Relaxed structures from a DFT study of NH adsorbed on hydroxylated α-Al2O3(0001), with 15.3 bridging OH per nm²

They can include metastable forms and reference structures, such as a clean host or a free molecule. Learned potentials proposed many of the starting structures, and made any amorphous part.

The free adsorbate (1 H and 1 N atoms, net moment 2 μB), relaxed in r2SCAN+rVV10:
2
pbc="F F F"
N 0.519 -0.02 0.006
H -0.519 0.02 -0.006

A slab (49 Al, 22 H, 1 N and 84 O atoms), relaxed in r2SCAN+rVV10 with the first 35 atoms held:
156
Lattice="12.5758 0 0 -6.2879 10.891 0 0 0 24" pbc="T T F"
Al 0.001 0 5
Al 8.085 1.556 5
Al 3.594 3.112 5
Al -0.897 4.668 5
Al 7.187 6.224 5
Al 2.696 7.78 5
Al -1.796 9.335 5
O 11.002 0.59 5.137
O 1.299 1.069 5.137
O 3.871 1.453 5.137
O 6.511 2.146 5.137
O 9.383 2.625 5.137
O -0.621 3.009 5.137
O 2.019 3.702 5.137
O 4.892 4.181 5.137
O 7.464 4.565 5.137
O -2.472 5.258 5.137
O 0.401 5.737 5.137
O 2.972 6.121 5.137
O 5.612 6.814 5.137
O -4.091 7.293 5.137
O -1.519 7.677 5.137
O 1.121 8.369 5.137
O 3.994 8.848 5.137
O 6.565 9.233 5.137
O -3.37 9.925 5.137
O -0.498 10.404 5.137
O 2.074 10.789 5.137
Al 5.391 1.038 6.002
Al 0.899 2.594 6.002
Al 8.984 4.149 6.002
Al 4.492 5.705 6.002
Al 0.001 7.261 6.002
Al -4.49 8.817 6.002
Al 3.594 10.373 6.002
Al 2.696 0.52 6.282
Al 10.781 2.074 6.28
Al 6.288 3.63 6.28
Al 1.799 5.187 6.282
Al -2.693 6.744 6.28
Al 5.389 8.299 6.279
Al 0.899 9.854 6.279
O 4.277 0.065 7.281
O 6.788 0.559 7.275
O 9.595 0.936 7.277
O -0.217 1.624 7.282
O 2.297 2.114 7.28
O 5.107 2.488 7.279
O 7.869 3.178 7.28
O 10.382 3.672 7.282
O 0.614 4.043 7.28
O 3.38 4.73 7.28
O 5.894 5.225 7.279
O 8.7 5.604 7.284
O -1.116 6.289 7.28
O 1.399 6.78 7.274
O 4.213 7.154 7.281
O 6.974 7.845 7.275
O -3.093 8.337 7.282
O -0.282 8.711 7.278
O 2.475 9.4 7.273
O 4.993 9.896 7.273
O -4.774 10.27 7.278
Al 8.079 1.555 8.147
Al -0.894 4.67 8.148
Al 7.187 6.228 8.139
Al 0.001 0 8.155
Al 3.595 3.109 8.153
Al 2.691 7.775 8.155
Al -1.792 9.334 8.156
Al 5.384 1.032 8.613
Al 0.896 2.591 8.616
Al 8.989 4.147 8.607
Al 4.497 5.703 8.616
Al 0.002 7.263 8.613
Al -4.486 8.825 8.606
Al 3.584 10.38 8.599
O 3.791 8.745 9.431
O 6.564 9.442 9.45
O 8.354 0.113 9.453
O 11.185 0.477 9.456
O 1.105 0.96 9.472
O 3.869 1.677 9.465
O 6.692 2.024 9.467
O 9.191 2.517 9.469
O -0.631 3.238 9.471
O 2.204 3.588 9.468
O 4.715 4.073 9.469
O 7.47 4.767 9.464
O -2.294 5.155 9.477
O 0.221 5.629 9.459
O 2.975 6.336 9.455
O 5.831 6.704 9.463
O 8.29 7.199 9.491
O -1.518 7.906 9.459
O 1.312 8.241 9.47
O -3.182 9.819 9.464
O -0.676 10.295 9.467
Al 5.342 8.319 10.313
Al 2.693 0.518 10.398
Al 10.774 2.072 10.373
Al 6.291 3.61 10.397
Al 1.807 5.184 10.389
Al -2.68 6.775 10.403
Al 0.914 9.823 10.388
Al 12.538 0.016 10.742
Al 8.05 1.53 10.716
Al 3.573 3.129 10.727
Al -0.905 4.706 10.711
Al 7.214 6.178 10.697
Al -1.803 9.371 10.732
Al 2.717 7.776 10.752
O 9.612 1.113 11.543
O 4.285 7.322 11.517
O 6.937 0.408 11.608
O -0.446 1.564 11.618
O 2.436 2.002 11.601
H 0.316 2.168 11.648
O 5.116 2.656 11.573
O 7.647 3.041 11.642
O 10.475 3.619 11.617
O 0.615 4.21 11.571
O 3.18 4.652 11.622
O 6.071 5.116 11.599
H 3.917 5.288 11.637
O 8.73 5.898 11.641
O -1.301 6.227 11.609
O 1.575 6.656 11.62
H -0.556 6.851 11.647
O 6.867 7.804 11.643
O -2.96 8.264 11.585
H 7.616 8.451 11.603
O -0.267 8.859 11.562
O 2.292 9.309 11.615
O 5.155 9.752 11.578
H 3.072 9.888 11.649
O -4.77 10.425 11.551
O -2.215 10.888 11.628
H 4.819 0.619 11.654
H 8.486 3.516 11.663
H 9.158 5.081 11.913
H 7.319 0.13 12.443
H 4.785 7.416 12.385
H -2.716 7.917 12.446
H 5.5 9.373 12.424
H 9.839 1.196 12.468
H 2.78 1.716 12.451
H 5.28 2.901 12.483
H -1.728 3.314 12.45
H 0.777 4.485 12.474
H 6.384 4.912 12.483
H 1.969 6.381 12.452
H -0.094 9.082 12.477
H -4.625 10.533 12.491
N 6.286 7.912 13.057
H 6.988 7.379 13.575

A slab (49 Al, 22 H, 1 N and 84 O atoms), relaxed in r2SCAN+rVV10 with the first 35 atoms held:
156
Lattice="12.5758 0 0 -6.2879 10.891 0 0 0 24" pbc="T T F"
Al 0.001 0 5
Al 8.085 1.556 5
Al 3.594 3.112 5
Al -0.897 4.668 5
Al 7.187 6.224 5
Al 2.696 7.78 5
Al -1.796 9.335 5
O 11.002 0.59 5.137
O 1.299 1.069 5.137
O 3.871 1.453 5.137
O 6.511 2.146 5.137
O 9.383 2.625 5.137
O -0.621 3.009 5.137
O 2.019 3.702 5.137
O 4.892 4.181 5.137
O 7.464 4.565 5.137
O -2.472 5.258 5.137
O 0.401 5.737 5.137
O 2.972 6.121 5.137
O 5.612 6.814 5.137
O -4.091 7.293 5.137
O -1.519 7.677 5.137
O 1.121 8.369 5.137
O 3.994 8.848 5.137
O 6.565 9.233 5.137
O -3.37 9.925 5.137
O -0.498 10.404 5.137
O 2.074 10.789 5.137
Al 5.391 1.038 6.002
Al 0.899 2.594 6.002
Al 8.984 4.149 6.002
Al 4.492 5.705 6.002
Al 0.001 7.261 6.002
Al -4.49 8.817 6.002
Al 3.594 10.373 6.002
Al 2.693 0.52 6.278
Al 10.78 2.075 6.28
Al 6.289 3.631 6.282
Al 1.798 5.187 6.281
Al -2.695 6.741 6.281
Al 5.391 8.298 6.283
Al 0.901 9.854 6.28
O 4.28 0.064 7.277
O 6.788 0.555 7.284
O 9.597 0.931 7.279
O -0.221 1.623 7.273
O 2.298 2.116 7.274
O 5.107 2.487 7.279
O 7.869 3.175 7.281
O 10.38 3.672 7.277
O 0.612 4.047 7.277
O 3.378 4.732 7.28
O 5.891 5.224 7.28
O 8.699 5.6 7.28
O -1.114 6.292 7.281
O 1.399 6.784 7.28
O 4.209 7.155 7.279
O 6.972 7.843 7.281
O -3.092 8.338 7.279
O -0.282 8.716 7.284
O 2.479 9.399 7.282
O 4.99 9.892 7.277
O -4.773 10.267 7.282
Al -1.796 9.335 8.137
Al 12.567 -0.001 8.155
Al 8.09 1.554 8.154
Al 3.594 3.11 8.154
Al -0.902 4.669 8.153
Al 7.188 6.221 8.155
Al 2.701 7.777 8.153
Al 5.394 1.04 8.605
Al 0.886 2.607 8.6
Al 8.981 4.147 8.614
Al 4.491 5.698 8.616
Al 0.005 7.257 8.612
Al -4.494 8.816 8.616
Al 3.594 10.37 8.616
O 1.085 0.97 9.431
O 8.361 0.117 9.467
O 11.186 0.467 9.473
O 3.869 1.656 9.453
O 6.699 2.029 9.468
O 9.202 2.516 9.467
O -0.627 3.235 9.458
O 2.205 3.585 9.458
O 4.705 4.063 9.471
O 7.463 4.785 9.467
O -2.289 5.144 9.47
O 0.215 5.63 9.467
O 2.971 6.341 9.464
O 5.798 6.696 9.469
O 8.303 7.187 9.469
O -1.52 7.896 9.461
O 1.305 8.258 9.472
O 3.808 8.74 9.47
O 6.562 9.451 9.458
O -3.162 9.828 9.464
O -0.69 10.31 9.5
Al 2.629 0.546 10.311
Al 10.794 2.063 10.389
Al 6.29 3.622 10.393
Al 1.801 5.179 10.388
Al -2.696 6.731 10.398
Al 5.395 8.294 10.391
Al 0.915 9.854 10.399
Al 8.075 1.577 10.725
Al 3.56 3.114 10.738
Al -0.917 4.681 10.727
Al 7.162 6.237 10.729
Al 2.678 7.792 10.726
Al -1.798 9.315 10.692
Al 0.001 0.004 10.752
O -4.716 10.437 11.514
O 6.946 0.446 11.617
H 4.868 0.733 11.611
O 9.613 1.091 11.569
O -0.413 1.537 11.619
O 2.458 1.966 11.572
O 5.118 2.612 11.553
O 7.665 3.093 11.629
O -2.041 3.548 11.611
O 0.629 4.207 11.556
O 3.171 4.645 11.627
O 6.032 5.098 11.607
O 8.707 5.771 11.573
O -1.326 6.205 11.628
O 1.547 6.664 11.609
O 4.218 7.318 11.569
O 6.768 7.761 11.626
O -2.944 8.248 11.591
H 7.511 8.389 11.638
O -0.274 8.881 11.571
O 2.277 9.315 11.634
O 5.159 9.768 11.625
O 4.167 0.034 11.668
H 0.36 2.127 11.658
H 8.416 3.709 11.655
H 3.928 5.254 11.652
H -0.568 6.812 11.658
H 3.031 9.929 11.662
H 2.793 1.59 12.425
H -1.649 3.263 12.44
H 6.393 4.814 12.449
H 1.928 6.372 12.441
H -4.249 10.524 12.388
H 7.331 0.172 12.453
H 9.793 1.333 12.476
H 5.251 2.778 12.487
H 0.826 4.39 12.474
H 8.883 5.997 12.485
H 4.387 7.571 12.476
H -2.653 8.035 12.479
H -0.079 9.063 12.489
H 5.558 9.489 12.453
N 3.574 0.14 13.076
H -1.956 10.617 13.623

A slab (49 Al, 22 H, 1 N and 84 O atoms), relaxed in r2SCAN+rVV10 with the first 35 atoms held:
156
Lattice="12.5758 0 0 -6.2879 10.891 0 0 0 24" pbc="T T F"
Al 0.001 0 5
Al 8.085 1.556 5
Al 3.594 3.112 5
Al -0.897 4.668 5
Al 7.187 6.224 5
Al 2.696 7.78 5
Al -1.796 9.335 5
O 11.002 0.59 5.137
O 1.299 1.069 5.137
O 3.871 1.453 5.137
O 6.511 2.146 5.137
O 9.383 2.625 5.137
O -0.621 3.009 5.137
O 2.019 3.702 5.137
O 4.892 4.181 5.137
O 7.464 4.565 5.137
O -2.472 5.258 5.137
O 0.401 5.737 5.137
O 2.972 6.121 5.137
O 5.612 6.814 5.137
O -4.091 7.293 5.137
O -1.519 7.677 5.137
O 1.121 8.369 5.137
O 3.994 8.848 5.137
O 6.565 9.233 5.137
O -3.37 9.925 5.137
O -0.498 10.404 5.137
O 2.074 10.789 5.137
Al 5.391 1.038 6.002
Al 0.899 2.594 6.002
Al 8.984 4.149 6.002
Al 4.492 5.705 6.002
Al 0.001 7.261 6.002
Al -4.49 8.817 6.002
Al 3.594 10.373 6.002
Al 2.695 0.519 6.281
Al 10.78 2.075 6.28
Al 6.289 3.631 6.281
Al 1.797 5.187 6.281
Al -2.694 6.743 6.28
Al 5.391 8.299 6.282
Al 0.899 9.854 6.281
O 4.274 0.067 7.282
O 6.788 0.56 7.277
O 9.597 0.933 7.278
O -0.217 1.623 7.279
O 2.298 2.117 7.277
O 5.105 2.489 7.281
O 7.868 3.177 7.281
O 10.382 3.671 7.278
O 0.616 4.046 7.279
O 3.377 4.734 7.281
O 5.891 5.227 7.279
O 8.7 5.6 7.278
O -1.113 6.288 7.28
O 1.4 6.782 7.279
O 4.208 7.156 7.281
O 6.97 7.844 7.281
O -3.092 8.338 7.277
O -0.283 8.711 7.278
O 2.479 9.4 7.281
O 4.993 9.894 7.278
O -4.775 10.267 7.277
Al 3.592 3.112 8.148
Al -0.896 4.666 8.149
Al -1.795 9.333 8.15
Al 0.003 0.001 8.153
Al 8.085 1.553 8.15
Al 7.189 6.222 8.152
Al 2.697 7.778 8.152
Al 5.384 1.038 8.612
Al 0.897 2.594 8.612
Al 8.981 4.15 8.61
Al 4.491 5.709 8.613
Al -0.002 7.261 8.611
Al -4.495 8.817 8.612
Al 3.593 10.373 8.611
O 8.359 0.12 9.461
O 11.186 0.477 9.464
O 1.112 0.964 9.455
O 3.862 1.68 9.47
O 6.692 2.033 9.469
O 9.195 2.519 9.464
O -0.62 3.235 9.465
O 2.203 3.596 9.47
O 4.709 4.079 9.468
O 7.463 4.789 9.463
O -2.288 5.146 9.465
O 0.215 5.634 9.469
O 2.973 6.342 9.47
O 5.797 6.703 9.472
O 8.299 7.186 9.464
O -1.521 7.899 9.462
O 1.307 8.255 9.468
O 3.809 8.743 9.467
O 6.569 9.457 9.469
O -3.189 9.81 9.468
O -0.682 10.297 9.46
Al 2.689 0.501 10.396
Al 10.779 2.071 10.383
Al 6.297 3.631 10.386
Al 1.796 5.184 10.392
Al -2.695 6.742 10.388
Al 5.395 8.302 10.393
Al 0.901 9.851 10.384
Al -0.014 0.024 10.725
Al 8.062 1.574 10.722
Al 3.59 3.139 10.712
Al -0.925 4.687 10.717
Al 7.165 6.249 10.724
Al 2.678 7.8 10.722
Al -1.816 9.354 10.719
O 6.936 0.441 11.607
H 4.848 0.6 11.602
O 9.602 1.095 11.563
O -0.436 1.549 11.617
O 2.421 2.019 11.567
H 0.311 2.17 11.646
O 5.114 2.656 11.574
O 7.663 3.096 11.628
O -2.053 3.557 11.605
H 8.421 3.705 11.65
O 0.61 4.225 11.598
O 3.17 4.64 11.645
O 6.043 5.11 11.612
O 8.706 5.768 11.568
O -1.322 6.209 11.627
O 1.558 6.664 11.619
H -0.579 6.834 11.647
O 4.216 7.324 11.575
O 6.766 7.769 11.631
O -2.948 8.227 11.599
O -0.275 8.873 11.564
O 2.273 9.321 11.627
O 5.145 9.781 11.612
H 3.025 9.937 11.649
O -4.773 10.486 11.609
O -2.2 10.885 11.605
H 3.921 5.258 11.675
H 7.516 8.387 11.673
H 7.327 0.156 12.435
H -1.657 3.267 12.43
H 6.449 4.828 12.435
H 1.978 6.388 12.438
H -2.588 7.966 12.449
H 5.557 9.513 12.437
H 1.643 0.06 12.451
H 9.785 1.337 12.47
H 5.284 2.938 12.472
H 0.696 4.616 12.468
H 8.879 6.02 12.474
H 4.382 7.608 12.474
H -0.107 9.128 12.47
N 2.489 1.79 12.979
H 3.437 1.454 13.151
H 2.42 2.725 13.378

A slab (49 Al, 22 H, 1 N and 84 O atoms, net moment 2 μB), relaxed in r2SCAN+rVV10 with the first 35 atoms held:
156
Lattice="12.5758 0 0 -6.2879 10.891 0 0 0 24" pbc="T T F"
Al 0.001 0 5
Al 8.085 1.556 5
Al 3.594 3.112 5
Al -0.897 4.668 5
Al 7.187 6.224 5
Al 2.696 7.78 5
Al -1.796 9.335 5
O 11.002 0.59 5.137
O 1.299 1.069 5.137
O 3.871 1.453 5.137
O 6.511 2.146 5.137
O 9.383 2.625 5.137
O -0.621 3.009 5.137
O 2.019 3.702 5.137
O 4.892 4.181 5.137
O 7.464 4.565 5.137
O -2.472 5.258 5.137
O 0.401 5.737 5.137
O 2.972 6.121 5.137
O 5.612 6.814 5.137
O -4.091 7.293 5.137
O -1.519 7.677 5.137
O 1.121 8.369 5.137
O 3.994 8.848 5.137
O 6.565 9.233 5.137
O -3.37 9.925 5.137
O -0.498 10.404 5.137
O 2.074 10.789 5.137
Al 5.391 1.038 6.002
Al 0.899 2.594 6.002
Al 8.984 4.149 6.002
Al 4.492 5.705 6.002
Al 0.001 7.261 6.002
Al -4.49 8.817 6.002
Al 3.594 10.373 6.002
Al 2.696 0.519 6.281
Al 10.78 2.075 6.28
Al 6.289 3.631 6.281
Al 1.797 5.187 6.281
Al -2.694 6.743 6.281
Al 5.39 8.299 6.281
Al 0.898 9.854 6.281
O 4.275 0.065 7.281
O 6.789 0.559 7.278
O 9.598 0.933 7.279
O -0.216 1.621 7.28
O 2.298 2.115 7.278
O 5.106 2.489 7.279
O 7.868 3.177 7.28
O 10.382 3.67 7.277
O 0.615 4.044 7.278
O 3.377 4.733 7.281
O 5.89 5.228 7.279
O 8.699 5.601 7.278
O -1.114 6.289 7.279
O 1.4 6.783 7.278
O 4.209 7.157 7.28
O 6.97 7.845 7.282
O -3.093 8.338 7.279
O -0.283 8.712 7.279
O 2.479 9.401 7.28
O 4.992 9.894 7.278
O -4.775 10.268 7.279
Al 0.001 -0.001 8.15
Al 2.695 7.778 8.15
Al 8.085 1.555 8.151
Al 3.595 3.11 8.151
Al -0.897 4.666 8.15
Al 7.188 6.222 8.15
Al -1.795 9.334 8.153
Al 5.387 1.037 8.612
Al 0.896 2.595 8.612
Al 8.982 4.15 8.611
Al 4.489 5.706 8.612
Al -0.003 7.261 8.612
Al -4.493 8.817 8.61
Al 3.59 10.375 8.611
O 8.359 0.121 9.464
O 11.186 0.479 9.467
O 1.113 0.964 9.466
O 3.869 1.677 9.464
O 6.694 2.034 9.467
O 9.196 2.52 9.465
O -0.622 3.232 9.463
O 2.204 3.59 9.468
O 4.706 4.078 9.468
O 7.459 4.788 9.46
O -2.285 5.145 9.462
O 0.216 5.631 9.464
O 2.971 6.345 9.465
O 5.795 6.701 9.474
O 8.297 7.186 9.467
O -1.522 7.9 9.463
O 1.305 8.257 9.467
O 3.806 8.745 9.465
O 6.564 9.455 9.465
O -3.188 9.813 9.468
O -0.685 10.299 9.467
Al 2.698 0.517 10.386
Al 10.78 2.075 10.388
Al 6.289 3.63 10.386
Al 1.798 5.185 10.388
Al -2.69 6.74 10.388
Al 5.386 8.299 10.383
Al 0.898 9.852 10.389
Al 12.555 0.024 10.72
Al 8.061 1.575 10.722
Al 3.571 3.132 10.723
Al -0.918 4.688 10.72
Al 7.172 6.24 10.721
Al 2.671 7.799 10.72
Al -1.819 9.352 10.727
O 6.935 0.444 11.608
O 9.603 1.1 11.568
O -0.424 1.542 11.628
O 2.447 1.998 11.61
O 5.114 2.66 11.569
O 7.662 3.098 11.625
O -2.047 3.557 11.606
H 8.418 3.71 11.64
O 0.621 4.21 11.567
O 3.17 4.654 11.629
O 6.051 5.116 11.622
O 8.715 5.76 11.555
O -1.321 6.207 11.623
O 1.548 6.667 11.609
O 4.214 7.328 11.573
O 6.775 7.778 11.625
O -2.95 8.222 11.604
H 7.526 8.4 11.597
O -0.276 8.877 11.566
O 2.272 9.321 11.627
O 5.138 9.782 11.605
H 3.022 9.94 11.647
O -4.771 10.434 11.57
O -2.221 10.876 11.628
H 4.823 0.597 11.651
H 0.327 2.16 11.652
H 3.922 5.268 11.656
H -0.573 6.826 11.654
H 7.32 0.162 12.441
H 2.842 1.716 12.438
H -1.663 3.282 12.442
H 6.462 4.809 12.434
H 1.937 6.384 12.44
H 5.523 9.515 12.442
H 9.768 1.36 12.474
H 5.279 2.915 12.475
H 0.785 4.468 12.474
H 8.942 5.912 12.475
H 4.348 7.619 12.475
H -2.609 7.934 12.455
H -0.11 9.114 12.477
H -4.601 10.701 12.473
H 7.409 7.393 13.576
N 8.196 7.019 14.148

A slab (49 Al, 21 H and 84 O atoms), relaxed in r2SCAN+rVV10 with the first 35 atoms held:
154
Lattice="12.5758 0 0 -6.2879 10.891 0 0 0 24" pbc="T T F"
Al 0.001 0 5
Al 8.085 1.556 5
Al 3.594 3.112 5
Al -0.897 4.668 5
Al 7.187 6.224 5
Al 2.696 7.78 5
Al -1.796 9.335 5
O 11.002 0.59 5.137
O 1.299 1.069 5.137
O 3.871 1.453 5.137
O 6.511 2.146 5.137
O 9.383 2.625 5.137
O -0.621 3.009 5.137
O 2.019 3.702 5.137
O 4.892 4.181 5.137
O 7.464 4.565 5.137
O -2.472 5.258 5.137
O 0.401 5.737 5.137
O 2.972 6.121 5.137
O 5.612 6.814 5.137
O -4.091 7.293 5.137
O -1.519 7.677 5.137
O 1.121 8.369 5.137
O 3.994 8.848 5.137
O 6.565 9.233 5.137
O -3.37 9.925 5.137
O -0.498 10.404 5.137
O 2.074 10.789 5.137
Al 5.391 1.038 6.002
Al 0.899 2.594 6.002
Al 8.984 4.149 6.002
Al 4.492 5.705 6.002
Al 0.001 7.261 6.002
Al -4.49 8.817 6.002
Al 3.594 10.373 6.002
Al 2.696 0.519 6.282
Al 10.78 2.074 6.281
Al 6.289 3.632 6.282
Al 1.798 5.187 6.281
Al -2.696 6.744 6.282
Al 5.391 8.298 6.282
Al 0.898 9.854 6.28
O 4.276 0.066 7.281
O 6.789 0.558 7.277
O 9.597 0.933 7.28
O -0.218 1.624 7.283
O 2.296 2.116 7.279
O 5.107 2.489 7.279
O 7.869 3.176 7.28
O 10.381 3.67 7.281
O 0.612 4.044 7.28
O 3.378 4.732 7.281
O 5.893 5.225 7.28
O 8.698 5.599 7.281
O -1.115 6.29 7.28
O 1.4 6.782 7.276
O 4.21 7.155 7.279
O 6.97 7.846 7.281
O -3.093 8.34 7.277
O -0.282 8.713 7.278
O 2.48 9.399 7.281
O 4.992 9.896 7.278
O -4.775 10.271 7.278
Al 8.083 1.554 8.146
Al -0.9 4.67 8.147
Al 2.699 7.774 8.15
Al 0.002 -0.001 8.153
Al 3.594 3.11 8.151
Al 7.187 6.226 8.16
Al -1.796 9.334 8.155
Al 5.383 1.035 8.611
Al 0.893 2.597 8.613
Al 8.98 4.153 8.61
Al 4.496 5.703 8.614
Al -0.002 7.265 8.609
Al -4.493 8.821 8.615
Al 3.592 10.368 8.61
O 8.357 0.111 9.461
O 11.181 0.48 9.467
O 1.105 0.971 9.47
O 3.866 1.678 9.464
O 6.692 2.026 9.468
O 9.188 2.519 9.471
O -0.632 3.239 9.472
O 2.201 3.591 9.469
O 4.708 4.074 9.47
O 7.467 4.774 9.473
O -2.292 5.153 9.473
O 0.221 5.631 9.457
O 2.975 6.341 9.462
O 5.804 6.691 9.471
O 8.296 7.188 9.462
O -1.519 7.908 9.457
O 1.31 8.251 9.466
O 3.813 8.74 9.467
O 6.563 9.463 9.463
O -3.186 9.822 9.465
O -0.682 10.299 9.468
Al 2.691 0.521 10.39
Al 10.769 2.076 10.373
Al 6.292 3.623 10.391
Al 1.803 5.184 10.386
Al -2.694 6.774 10.397
Al 5.405 8.29 10.386
Al 0.898 9.834 10.387
Al 12.545 0.031 10.727
Al 8.045 1.535 10.713
Al 3.574 3.131 10.723
Al -0.909 4.71 10.708
Al 7.193 6.228 10.741
Al 2.684 7.792 10.721
Al -1.815 9.367 10.733
O 6.93 0.415 11.609
O 9.603 1.109 11.554
O -0.45 1.569 11.623
O 2.442 2.007 11.608
H 0.306 2.18 11.649
O 5.114 2.652 11.571
O 7.648 3.04 11.649
O 10.474 3.616 11.617
O 0.611 4.21 11.571
O 3.173 4.652 11.629
O 6.067 5.095 11.619
H 3.921 5.272 11.65
O 8.733 5.894 11.636
O -1.303 6.227 11.606
O 1.556 6.662 11.607
H -0.56 6.851 11.64
O 4.224 7.317 11.567
O 6.768 7.764 11.613
O -2.963 8.258 11.578
H 7.535 8.36 11.648
O -0.274 8.865 11.562
O 2.279 9.311 11.627
O 5.142 9.78 11.616
H 3.038 9.918 11.644
O -4.779 10.454 11.571
O -2.221 10.889 11.63
H 4.814 0.62 11.652
H 8.484 3.52 11.657
H 9.154 5.068 11.888
H 7.314 0.136 12.442
H 2.826 1.722 12.44
H 1.947 6.381 12.437
H -2.738 7.897 12.438
H 5.555 9.485 12.431
H 9.799 1.274 12.475
H 5.275 2.921 12.475
H -1.722 3.322 12.45
H 0.771 4.489 12.473
H 6.455 4.844 12.461
H 4.394 7.573 12.473
H -0.109 9.093 12.476
H -4.597 10.682 12.482
